Relaxed structures from a DFT study of Ru(acac)3 adsorbed on Ru(0001), with a quarter layer of O in hcp hollows (2×2)

They can include metastable forms and reference structures, such as a clean host or a free molecule. Learned potentials proposed many of the starting structures, and made any amorphous part.

A slab (C15H21O13Ru113), relaxed in r2SCAN+rVV10 with the first 56 atoms held:
162
Lattice="14.2712 0 0 -7.1356 12.3592 0 0 0 31" pbc="T T F"
Ru 4.077 0.589 5
Ru 11.213 0.589 5
Ru -0.51 1.471 5
Ru 6.626 1.471 5
Ru 2.039 2.354 5
Ru 9.174 2.354 5
Ru 4.587 3.237 5
Ru 11.723 3.237 5
Ru 0 4.12 5
Ru 7.136 4.12 5
Ru 2.548 5.003 5
Ru 9.684 5.003 5
Ru -2.039 5.885 5
Ru 5.097 5.885 5
Ru 0.51 6.768 5
Ru 7.645 6.768 5
Ru -4.077 7.651 5
Ru 3.058 7.651 5
Ru -1.529 8.534 5
Ru 5.607 8.534 5
Ru 1.019 9.416 5
Ru 8.155 9.416 5
Ru -3.568 10.299 5
Ru 3.568 10.299 5
Ru -1.019 11.182 5
Ru 6.116 11.182 5
Ru -5.606 12.065 5
Ru 1.529 12.065 5
Ru 5.606 0.294 7.126
Ru 12.742 0.294 7.126
Ru 1.019 1.177 7.126
Ru 8.155 1.177 7.126
Ru 3.568 2.06 7.126
Ru 10.703 2.06 7.126
Ru -1.019 2.943 7.126
Ru 6.116 2.943 7.126
Ru 1.529 3.825 7.126
Ru 8.665 3.825 7.126
Ru 4.077 4.708 7.126
Ru 11.213 4.708 7.126
Ru -0.51 5.591 7.126
Ru 6.626 5.591 7.126
Ru 2.039 6.474 7.126
Ru 9.174 6.474 7.126
Ru -2.549 7.357 7.126
Ru 4.587 7.357 7.126
Ru 0 8.239 7.126
Ru 7.136 8.239 7.126
Ru -4.587 9.122 7.126
Ru 2.548 9.122 7.126
Ru -2.039 10.005 7.126
Ru 5.097 10.005 7.126
Ru 0.51 10.888 7.126
Ru 7.645 10.888 7.126
Ru -4.077 11.771 7.126
Ru 3.058 11.771 7.126
Ru 4.085 0.584 9.231
Ru 9.163 2.345 9.243
Ru 0.002 4.116 9.213
Ru 5.096 5.881 9.215
Ru -4.081 7.648 9.218
Ru 1.016 9.411 9.228
Ru 6.119 11.18 9.214
Ru 11.227 0.6 9.271
Ru -0.532 1.478 9.274
Ru 6.64 1.452 9.279
Ru 2.057 2.38 9.275
Ru 4.558 3.245 9.281
Ru 11.738 3.213 9.268
Ru 7.149 4.141 9.274
Ru 2.556 4.979 9.282
Ru 9.653 5.011 9.267
Ru -2.024 5.903 9.273
Ru 7.651 6.739 9.27
Ru 0.479 6.764 9.267
Ru 3.08 7.669 9.267
Ru -1.533 8.512 9.28
Ru 5.581 8.535 9.271
Ru 8.171 9.438 9.266
Ru -3.582 10.299 9.285
Ru 3.574 10.277 9.273
Ru -1.009 11.199 9.268
Ru -5.599 12.038 9.266
Ru 1.514 12.071 9.286
Ru 5.658 0.301 11.34
Ru 1.021 1.178 11.269
Ru 10.819 2.069 11.341
Ru 6.108 2.954 11.279
Ru 11.206 4.708 11.266
Ru 2.033 6.481 11.276
Ru -0.091 8.121 11.341
Ru 7.138 8.238 11.266
Ru 0.474 10.929 11.341
Ru -4.149 11.715 11.35
Ru 3.073 11.781 11.319
Ru 12.738 0.387 11.354
Ru 8.083 1.096 11.422
Ru 3.531 2.158 11.377
Ru -1.072 2.875 11.368
Ru 1.617 3.81 11.378
Ru 8.631 3.929 11.358
Ru 4.018 4.643 11.378
Ru 6.71 5.577 11.373
Ru -0.542 5.656 11.367
Ru 9.106 6.401 11.365
Ru -2.467 7.325 11.368
Ru 4.564 7.431 11.365
Ru 2.675 9.086 11.351
Ru -4.63 9.191 11.351
Ru 5.053 9.924 11.354
Ru -2.035 10.016 11.352
Ru 7.745 10.867 11.36
O 4.056 0.596 12.51
O 9.218 2.409 12.463
O -0.001 4.112 12.519
O 5.091 5.89 12.522
O -4.083 7.626 12.502
O 1.003 9.357 12.471
O 6.127 11.167 12.488
O 3.412 12.137 13.318
O 7.757 0.196 13.603
O -1.674 10.459 13.655
H -4.409 10.835 13.674
H -3.957 9.175 14.054
Ru 0.409 10.407 14.082
H 6.997 2.709 14.178
C 10.571 0.36 14.436
H 4.779 9.651 14.403
C -3.922 10.2 14.428
C 8.176 1.004 14.543
H 12.487 1.25 14.544
H -0.838 6.188 14.511
O 2.313 10.12 14.629
C -2.507 10.609 14.633
O -0.14 8.592 14.678
C 2.083 7.75 14.839
C 2.803 8.957 14.807
H 0.736 5.48 14.942
C 0.692 7.632 14.852
H 4.701 7.938 14.887
C 9.461 0.987 15.044
C 7.171 2.005 15.004
H 2.655 6.842 14.977
H 5.334 11.909 14.969
C 11.918 0.482 15.085
C 0.052 6.305 15.132
C 4.284 8.93 15.056
H 6.214 1.518 15.205
H -4.495 10.27 15.35
H 9.667 1.6 15.912
H 7.508 2.575 15.869
C -2.194 11.117 15.901
O 0.177 11.136 15.922
H 11.851 0.764 16.134
H 4.479 9.225 16.092
H -0.263 6.272 16.178
H -3.043 11.277 16.55
C -0.95 11.372 16.468
H 6.85 0.512 17.817
C -0.855 11.94 17.852
H -1.833 12.131 18.289
H -0.297 11.25 18.488

A slab (C15H21O13Ru113), relaxed in r2SCAN+rVV10 with the first 56 atoms held:
162
Lattice="14.2712 0 0 -7.1356 12.3592 0 0 0 31" pbc="T T F"
Ru 4.077 0.589 5
Ru 11.213 0.589 5
Ru -0.51 1.471 5
Ru 6.626 1.471 5
Ru 2.039 2.354 5
Ru 9.174 2.354 5
Ru 4.587 3.237 5
Ru 11.723 3.237 5
Ru 0 4.12 5
Ru 7.136 4.12 5
Ru 2.548 5.003 5
Ru 9.684 5.003 5
Ru -2.039 5.885 5
Ru 5.097 5.885 5
Ru 0.51 6.768 5
Ru 7.645 6.768 5
Ru -4.077 7.651 5
Ru 3.058 7.651 5
Ru -1.529 8.534 5
Ru 5.607 8.534 5
Ru 1.019 9.416 5
Ru 8.155 9.416 5
Ru -3.568 10.299 5
Ru 3.568 10.299 5
Ru -1.019 11.182 5
Ru 6.116 11.182 5
Ru -5.606 12.065 5
Ru 1.529 12.065 5
Ru 5.606 0.294 7.126
Ru 12.742 0.294 7.126
Ru 1.019 1.177 7.126
Ru 8.155 1.177 7.126
Ru 3.568 2.06 7.126
Ru 10.703 2.06 7.126
Ru -1.019 2.943 7.126
Ru 6.116 2.943 7.126
Ru 1.529 3.825 7.126
Ru 8.665 3.825 7.126
Ru 4.077 4.708 7.126
Ru 11.213 4.708 7.126
Ru -0.51 5.591 7.126
Ru 6.626 5.591 7.126
Ru 2.039 6.474 7.126
Ru 9.174 6.474 7.126
Ru -2.549 7.357 7.126
Ru 4.587 7.357 7.126
Ru 0 8.239 7.126
Ru 7.136 8.239 7.126
Ru -4.587 9.122 7.126
Ru 2.548 9.122 7.126
Ru -2.039 10.005 7.126
Ru 5.097 10.005 7.126
Ru 0.51 10.888 7.126
Ru 7.645 10.888 7.126
Ru -4.077 11.771 7.126
Ru 3.058 11.771 7.126
Ru 4.075 0.588 9.214
Ru 9.176 2.351 9.215
Ru -0.002 4.124 9.23
Ru 5.098 5.879 9.218
Ru -4.068 7.642 9.243
Ru 1.023 9.411 9.228
Ru 6.116 11.182 9.213
Ru 11.227 0.604 9.282
Ru 6.635 1.447 9.27
Ru -0.544 1.473 9.275
Ru 2.054 2.372 9.266
Ru 4.558 3.24 9.267
Ru 11.729 3.205 9.279
Ru 7.154 4.136 9.27
Ru 2.554 4.988 9.284
Ru 9.655 5.003 9.274
Ru -2.034 5.903 9.279
Ru 7.652 6.735 9.267
Ru 0.486 6.767 9.27
Ru 3.075 7.656 9.28
Ru -1.529 8.514 9.286
Ru 5.58 8.536 9.273
Ru 8.163 9.439 9.268
Ru -3.588 10.305 9.272
Ru 3.584 10.272 9.266
Ru -1.008 11.195 9.273
Ru -5.603 12.04 9.273
Ru 1.499 12.074 9.267
Ru 1.013 1.176 11.269
Ru 6.112 2.943 11.266
Ru 11.202 4.692 11.279
Ru -0.541 5.626 11.338
Ru -0.017 8.187 11.341
Ru 7.135 8.232 11.266
Ru 2.7 9.101 11.343
Ru -4.653 9.211 11.339
Ru -2.059 10.01 11.318
Ru 0.476 11.01 11.347
Ru 3.049 11.76 11.276
Ru 5.702 0.294 11.357
Ru 12.713 0.371 11.376
Ru 8.1 1.119 11.365
Ru 10.794 2.038 11.379
Ru 3.537 2.151 11.357
Ru -1.087 2.861 11.377
Ru 1.616 3.788 11.352
Ru 8.635 3.899 11.371
Ru 4.038 4.636 11.351
Ru 6.727 5.565 11.367
Ru 9.1 6.391 11.358
Ru 2.024 6.469 11.352
Ru -2.437 7.33 11.425
Ru 4.574 7.436 11.367
Ru 5.056 9.944 11.367
Ru 7.734 10.873 11.37
Ru -4.156 11.721 11.354
O 4.084 0.602 12.488
O 9.173 2.343 12.522
O 0.002 4.095 12.51
O 5.12 5.889 12.502
O -4.148 7.658 12.464
O 1.079 9.429 12.471
O 6.122 11.181 12.52
O -2.542 10.129 13.316
O -1.504 7.506 13.602
H 2.502 4.01 13.676
O 1.461 6.564 13.658
H 3.716 5.228 14.055
Ru 0.463 8.394 14.082
H 10.983 5.584 14.184
H 6.063 0.195 14.401
C 2.81 4.748 14.43
C -3.056 9.858 14.435
C -2.411 7.464 14.545
H 4.738 9.425 14.522
H -4.788 11.067 14.546
C 1.751 5.772 14.637
O -0.243 10.187 14.626
O 2.309 8.827 14.679
C 0.518 11.193 14.807
C 1.923 11.173 14.842
H 7.584 0.986 14.885
C 2.723 10.029 14.855
H 4.563 11.145 14.942
C -2.769 6.092 15.009
C -3.04 8.583 15.045
H -3.309 11.906 14.966
H 2.421 12.124 14.981
C 6.935 0.128 15.054
C 4.19 10.141 15.137
C -3.838 10.961 15.085
H -1.865 5.512 15.213
H 3.036 4.215 15.351
C 1.162 5.794 15.908
H -3.431 6.099 15.873
O -0.05 7.832 15.923
H -3.672 8.455 15.915
H 6.582 0.151 16.09
H -4.045 10.763 16.135
H 4.375 9.891 16.186
C 0.319 6.744 16.474
H 1.454 4.983 16.56
H -1.298 6.586 17.841
C -0.207 6.55 17.865
H 0.115 5.608 18.302
H 0.125 7.378 18.495

A slab (C15H21O13Ru113, net moment 0.9 μB), relaxed in r2SCAN+rVV10 with the first 56 atoms held:
162
Lattice="14.2712 0 0 -7.1356 12.3592 0 0 0 31" pbc="T T F"
Ru 4.077 0.589 5
Ru 11.213 0.589 5
Ru -0.51 1.471 5
Ru 6.626 1.471 5
Ru 2.039 2.354 5
Ru 9.174 2.354 5
Ru 4.587 3.237 5
Ru 11.723 3.237 5
Ru 0 4.12 5
Ru 7.136 4.12 5
Ru 2.548 5.003 5
Ru 9.684 5.003 5
Ru -2.039 5.885 5
Ru 5.097 5.885 5
Ru 0.51 6.768 5
Ru 7.645 6.768 5
Ru -4.077 7.651 5
Ru 3.058 7.651 5
Ru -1.529 8.534 5
Ru 5.607 8.534 5
Ru 1.019 9.416 5
Ru 8.155 9.416 5
Ru -3.568 10.299 5
Ru 3.568 10.299 5
Ru -1.019 11.182 5
Ru 6.116 11.182 5
Ru -5.606 12.065 5
Ru 1.529 12.065 5
Ru 5.606 0.294 7.126
Ru 12.742 0.294 7.126
Ru 1.019 1.177 7.126
Ru 8.155 1.177 7.126
Ru 3.568 2.06 7.126
Ru 10.703 2.06 7.126
Ru -1.019 2.943 7.126
Ru 6.116 2.943 7.126
Ru 1.529 3.825 7.126
Ru 8.665 3.825 7.126
Ru 4.077 4.708 7.126
Ru 11.213 4.708 7.126
Ru -0.51 5.591 7.126
Ru 6.626 5.591 7.126
Ru 2.039 6.474 7.126
Ru 9.174 6.474 7.126
Ru -2.549 7.357 7.126
Ru 4.587 7.357 7.126
Ru 0 8.239 7.126
Ru 7.136 8.239 7.126
Ru -4.587 9.122 7.126
Ru 2.548 9.122 7.126
Ru -2.039 10.005 7.126
Ru 5.097 10.005 7.126
Ru 0.51 10.888 7.126
Ru 7.645 10.888 7.126
Ru -4.077 11.771 7.126
Ru 3.058 11.771 7.126
Ru 4.083 0.589 9.214
Ru -0.531 1.483 9.231
Ru 2.052 2.376 9.244
Ru 9.176 2.351 9.228
Ru -0.008 4.114 9.218
Ru 5.091 5.889 9.224
Ru -4.08 7.653 9.213
Ru 8.168 9.413 9.238
Ru -5.595 12.046 9.234
Ru 11.238 0.595 9.254
Ru 6.637 1.448 9.259
Ru 4.553 3.24 9.268
Ru 11.729 3.201 9.28
Ru 7.148 4.143 9.27
Ru 2.55 4.973 9.277
Ru 9.649 5.01 9.274
Ru -2.034 5.9 9.264
Ru 7.65 6.748 9.277
Ru 0.477 6.759 9.261
Ru 3.063 7.668 9.279
Ru -1.534 8.503 9.268
Ru 5.584 8.532 9.258
Ru 1.026 9.411 9.26
Ru -3.603 10.293 9.275
Ru 3.571 10.272 9.286
Ru -1.002 11.197 9.276
Ru 6.122 11.185 9.252
Ru 1.507 12.057 9.292
Ru 5.684 0.317 11.328
Ru 0.962 1.124 11.269
Ru 8.085 1.141 11.346
Ru 6.105 2.95 11.264
Ru 11.197 4.705 11.269
Ru 2.021 6.457 11.274
Ru 4.571 7.377 11.328
Ru -0.101 8.106 11.323
Ru 7.138 8.293 11.264
Ru -2.055 10.005 11.286
Ru -4.098 11.721 11.335
Ru 3.088 11.812 11.287
Ru 3.519 2.137 11.361
Ru 10.816 2.066 11.369
Ru -1.093 2.913 11.366
Ru 1.607 3.791 11.365
Ru 8.629 3.927 11.366
Ru 4.005 4.619 11.366
Ru 6.716 5.579 11.37
Ru -0.555 5.653 11.359
Ru 9.104 6.422 11.372
Ru -2.486 7.328 11.359
Ru -4.637 9.237 11.37
Ru 5.087 9.938 11.406
Ru 7.716 10.917 11.361
Ru 0.457 10.967 11.448
Ru 12.736 0.296 11.545
Ru 2.653 9.09 11.462
O 0.937 9.261 12.422
O 4.08 0.595 12.51
O 9.178 2.371 12.477
O 0.001 4.113 12.512
O 5.093 5.834 12.503
O -4.096 7.679 12.501
O 0.176 0.03 12.704
O 3.283 12.168 13.335
H -1.493 9.746 13.391
C 5.239 10.833 13.531
C 4.675 12.187 13.472
O 3.169 9.515 13.579
C 4.542 9.599 13.566
H -2.605 11.162 13.697
O 0.47 11.304 13.678
H 6.267 10.787 13.869
H 4.749 7.494 14.013
H 6.273 8.404 14.082
C -1.783 10.558 14.088
H 11.886 1.846 14.195
C 5.199 8.448 14.284
C -0.586 11.384 14.432
C 12.254 0.86 14.485
H 13.34 0.894 14.558
Ru 2.275 11.01 14.675
H -2.153 10.058 14.986
H 5.052 8.585 15.362
H 11.827 0.605 15.459
C -0.629 12.206 15.548
O 1.209 9.704 15.73
O 8.831 0.161 15.866
O 3.846 10.869 15.9
H 5.54 0.016 16.004
C 7.621 0.495 16.096
H 7.719 2.56 16.515
H 0.477 7.349 16.659
C 1.594 9.147 16.814
C 7.446 1.641 17.041
C 3.833 10.227 17.005
H 5.954 10.188 17.215
H 6.417 1.733 17.382
C 0.62 8.158 17.378
H -0.351 8.64 17.513
C 2.808 9.393 17.462
C 5.076 10.409 17.826
H 8.123 1.537 17.888
H 5.155 11.456 18.128
H 0.955 7.742 18.325
H 2.98 8.874 18.394
H 5.08 9.78 18.713

A slab (C15H21O13Ru113), relaxed in rev-vdW-DF2 with the first 56 atoms held:
162
Lattice="14.3468 0 0 -7.1734 12.4247 0 0 0 31.1643" pbc="T T F"
Ru 4.099 0.592 5.027
Ru 11.272 0.592 5.027
Ru -0.513 1.479 5.027
Ru 6.661 1.479 5.027
Ru 2.05 2.366 5.027
Ru 9.223 2.366 5.027
Ru 4.611 3.254 5.027
Ru 11.785 3.254 5.027
Ru 0 4.142 5.027
Ru 7.174 4.142 5.027
Ru 2.562 5.029 5.027
Ru 9.735 5.029 5.027
Ru -2.05 5.916 5.027
Ru 5.124 5.916 5.027
Ru 0.513 6.804 5.027
Ru 7.686 6.804 5.027
Ru -4.099 7.692 5.027
Ru 3.074 7.692 5.027
Ru -1.537 8.579 5.027
Ru 5.637 8.579 5.027
Ru 1.024 9.466 5.027
Ru 8.198 9.466 5.027
Ru -3.587 10.354 5.027
Ru 3.587 10.354 5.027
Ru -1.024 11.241 5.027
Ru 6.148 11.241 5.027
Ru -5.636 12.129 5.027
Ru 1.537 12.129 5.027
Ru 5.636 0.296 7.164
Ru 12.809 0.296 7.164
Ru 1.024 1.183 7.164
Ru 8.198 1.183 7.164
Ru 3.587 2.071 7.164
Ru 10.76 2.071 7.164
Ru -1.024 2.959 7.164
Ru 6.148 2.959 7.164
Ru 1.537 3.845 7.164
Ru 8.711 3.845 7.164
Ru 4.099 4.733 7.164
Ru 11.272 4.733 7.164
Ru -0.513 5.621 7.164
Ru 6.661 5.621 7.164
Ru 2.05 6.508 7.164
Ru 9.223 6.508 7.164
Ru -2.562 7.396 7.164
Ru 4.611 7.396 7.164
Ru 0 8.283 7.164
Ru 7.174 8.283 7.164
Ru -4.611 9.17 7.164
Ru 2.561 9.17 7.164
Ru -2.05 10.058 7.164
Ru 5.124 10.058 7.164
Ru 0.513 10.946 7.164
Ru 7.686 10.946 7.164
Ru -4.099 11.833 7.164
Ru 3.074 11.833 7.164
Ru 4.097 0.592 9.265
Ru 11.286 0.606 9.329
Ru -0.544 1.481 9.322
Ru 6.67 1.456 9.318
Ru 2.065 2.384 9.315
Ru 9.225 2.365 9.267
Ru 11.791 3.224 9.323
Ru 4.583 3.257 9.315
Ru -0.002 4.144 9.275
Ru 7.191 4.157 9.319
Ru 2.563 5.02 9.337
Ru 9.705 5.03 9.321
Ru -2.036 5.928 9.319
Ru 5.124 5.912 9.269
Ru 0.491 6.803 9.336
Ru 7.693 6.774 9.318
Ru -4.096 7.685 9.277
Ru 3.087 7.696 9.33
Ru -1.531 8.565 9.331
Ru 5.612 8.581 9.32
Ru 1.027 9.46 9.278
Ru 8.21 9.484 9.319
Ru 3.602 10.329 9.315
Ru -3.603 10.358 9.326
Ru 6.148 11.242 9.264
Ru -1.017 11.253 9.318
Ru -5.632 12.104 9.318
Ru 1.511 12.137 9.316
Ru 1.019 1.182 11.331
Ru 6.144 2.958 11.329
Ru 11.261 4.721 11.335
Ru 7.174 8.277 11.332
Ru 3.066 11.824 11.342
Ru 5.73 0.295 11.417
Ru 12.782 0.375 11.433
Ru 8.145 1.125 11.422
Ru 10.847 2.05 11.436
Ru 3.555 2.161 11.418
Ru -1.091 2.882 11.434
Ru 1.616 3.812 11.413
Ru 8.681 3.921 11.432
Ru 4.06 4.664 11.407
Ru 6.759 5.597 11.428
Ru -0.562 5.675 11.417
Ru 9.158 6.434 11.425
Ru 2.038 6.508 11.426
Ru -2.483 7.357 11.416
Ru 4.599 7.477 11.426
Ru -0.039 8.218 11.43
Ru 2.706 9.152 11.402
Ru -4.669 9.251 11.41
Ru 5.086 9.999 11.421
Ru -2.067 10.058 11.392
Ru 7.775 10.929 11.426
Ru 0.484 11.06 11.406
Ru -4.176 11.785 11.413
O -4.119 7.694 12.55
O 1.084 9.471 12.549
O 4.106 0.601 12.554
O 9.219 2.358 12.585
O -0.005 4.126 12.572
O 5.142 5.92 12.567
O 6.16 11.245 12.579
O -2.214 9.97 13.399
H 2.4 4.063 13.743
O 1.613 6.693 13.827
O -1.105 7.447 14.073
H 3.769 5.115 14.154
Ru 0.688 8.536 14.28
H -4.573 11.078 14.275
H -3.063 5.61 14.397
H 6.297 0.308 14.527
C 2.807 4.729 14.526
C -2.854 9.827 14.501
H 5.008 9.633 14.64
O 2.577 9.043 14.701
C 1.88 5.867 14.799
C -2.137 7.468 14.847
O -0.019 10.349 14.791
C 2.972 10.254 14.909
C 0.735 11.378 14.938
C 2.145 11.385 14.929
H -3.15 11.909 14.906
H 7.81 1.116 15.048
C -3.714 10.969 14.963
H 4.817 11.385 14.96
H 2.631 12.35 15.07
C 7.167 0.239 15.197
C -2.832 8.628 15.228
C 4.44 10.384 15.204
C -2.626 6.115 15.28
H 2.985 4.128 15.425
H -1.785 5.492 15.62
H -4.09 10.812 15.982
C 1.39 5.959 16.114
H -3.402 6.177 16.053
H -3.541 8.54 16.051
H 6.793 0.24 16.234
O 0.378 8.115 16.2
H 4.606 10.198 16.279
C 0.695 6.996 16.742
H 1.652 5.12 16.756
H -0.828 6.897 18.237
C 0.271 6.865 18.18
H 0.626 5.934 18.635
H 0.648 7.723 18.755

A slab (C15H21O13Ru113), relaxed in vdW-DF2 with the first 56 atoms held:
162
Lattice="14.7878 0 0 -7.3939 12.8066 0 0 0 32.1222" pbc="T T F"
Ru 4.225 0.61 5.181
Ru 11.619 0.61 5.181
Ru -0.529 1.524 5.181
Ru 6.866 1.524 5.181
Ru 2.113 2.439 5.181
Ru 9.506 2.439 5.181
Ru 4.753 3.354 5.181
Ru 12.147 3.354 5.181
Ru 0 4.269 5.181
Ru 7.394 4.269 5.181
Ru 2.64 5.184 5.181
Ru 10.035 5.184 5.181
Ru -2.113 6.098 5.181
Ru 5.282 6.098 5.181
Ru 0.528 7.013 5.181
Ru 7.922 7.013 5.181
Ru -4.225 7.928 5.181
Ru 3.169 7.928 5.181
Ru -1.584 8.843 5.181
Ru 5.81 8.843 5.181
Ru 1.056 9.757 5.181
Ru 8.45 9.757 5.181
Ru -3.697 10.672 5.181
Ru 3.697 10.672 5.181
Ru -1.056 11.587 5.181
Ru 6.337 11.587 5.181
Ru -5.809 12.502 5.181
Ru 1.584 12.502 5.181
Ru 5.809 0.305 7.384
Ru 13.203 0.305 7.384
Ru 1.056 1.22 7.384
Ru 8.45 1.22 7.384
Ru 3.697 2.135 7.384
Ru 11.09 2.135 7.384
Ru -1.056 3.05 7.384
Ru 6.337 3.05 7.384
Ru 1.584 3.963 7.384
Ru 8.979 3.963 7.384
Ru 4.225 4.878 7.384
Ru 11.619 4.878 7.384
Ru -0.528 5.793 7.384
Ru 6.866 5.793 7.384
Ru 2.113 6.708 7.384
Ru 9.506 6.708 7.384
Ru -2.641 7.623 7.384
Ru 4.753 7.623 7.384
Ru 0 8.537 7.384
Ru 7.394 8.537 7.384
Ru -4.753 9.452 7.384
Ru 2.64 9.452 7.384
Ru -2.113 10.367 7.384
Ru 5.282 10.367 7.384
Ru 0.528 11.282 7.384
Ru 7.922 11.282 7.384
Ru -4.225 12.197 7.384
Ru 3.169 12.197 7.384
Ru 4.223 0.61 9.544
Ru 9.508 2.439 9.545
Ru -0.002 4.267 9.545
Ru 5.281 6.096 9.545
Ru -4.229 7.923 9.546
Ru 6.336 11.588 9.542
Ru 11.638 0.632 9.617
Ru -0.565 1.531 9.613
Ru 6.877 1.493 9.613
Ru 2.133 2.466 9.61
Ru 12.156 3.32 9.614
Ru 4.719 3.36 9.608
Ru 7.415 4.292 9.612
Ru 2.644 5.165 9.622
Ru 9.999 5.188 9.613
Ru -2.093 6.116 9.612
Ru 0.501 7.015 9.62
Ru 7.931 6.978 9.611
Ru 3.187 7.947 9.615
Ru -1.581 8.829 9.624
Ru 5.778 8.846 9.61
Ru 1.057 9.754 9.559
Ru 8.467 9.782 9.61
Ru 3.706 10.641 9.61
Ru -3.713 10.675 9.623
Ru -1.045 11.597 9.614
Ru -5.804 12.472 9.608
Ru 1.553 12.505 9.609
Ru 1.053 1.222 11.672
Ru 6.335 3.05 11.673
Ru 11.612 4.872 11.677
Ru 2.111 6.723 11.713
Ru 7.394 8.534 11.673
Ru -2.123 10.369 11.749
Ru 3.164 12.191 11.679
Ru 5.926 0.301 11.775
Ru 13.169 0.403 11.787
Ru 8.387 1.143 11.78
Ru 11.195 2.113 11.793
Ru 3.66 2.246 11.779
Ru -1.129 2.967 11.79
Ru 1.684 3.939 11.778
Ru 8.943 4.058 11.788
Ru 4.166 4.8 11.767
Ru 6.975 5.77 11.787
Ru -0.572 5.879 11.78
Ru 9.434 6.625 11.786
Ru -2.546 7.58 11.77
Ru 4.73 7.723 11.783
Ru -0.069 8.44 11.769
Ru 2.777 9.434 11.776
Ru -4.812 9.544 11.769
Ru 5.225 10.293 11.775
Ru 8.026 11.263 11.778
Ru 0.507 11.394 11.779
Ru -4.313 12.138 11.764
O 4.235 0.625 12.889
O 9.501 2.433 12.923
O 0.001 4.267 12.918
O 5.285 6.1 12.91
O -4.229 7.93 12.904
O 6.345 11.587 12.916
O 1.083 9.719 12.973
O -2.11 10.346 13.846
H 2.195 4.72 14.615
H 3.799 5.454 14.737
O 1.965 7.4 14.666
H -4.578 11.352 14.651
O -0.699 8.042 14.895
Ru 1.048 9.274 14.978
C -2.752 10.251 14.962
H 6.492 0.603 15.088
H 5.284 11.092 15.064
O 2.928 10.066 15.196
H -3.229 12.328 15.212
C 2.866 5.275 15.277
O 0.176 11.126 15.296
C -3.719 11.36 15.333
H -2.285 5.971 15.444
C 3.183 11.3 15.509
C 0.831 12.211 15.53
H 7.917 1.556 15.577
C 2.229 6.597 15.649
C -1.769 8.037 15.615
C 2.235 12.332 15.62
H 10.015 0.515 15.825
C 7.359 0.635 15.751
C -2.624 9.14 15.814
C 4.645 11.584 15.798
H 4.857 12.653 15.799
H 3.074 4.664 16.154
C -2.106 6.696 16.247
H -4.081 11.252 16.355
H -3.342 9.066 16.62
H 6.991 0.636 16.782
H -1.252 6.33 16.824
H 4.893 11.177 16.784
H -2.991 6.744 16.879
C 1.978 6.846 17.018
O 0.966 9.027 17.006
C 1.406 7.978 17.62
H 2.279 6.058 17.694
C 1.248 8.035 19.131
H 0.194 8.172 19.382
H 1.789 8.901 19.52
H 1.619 7.134 19.616
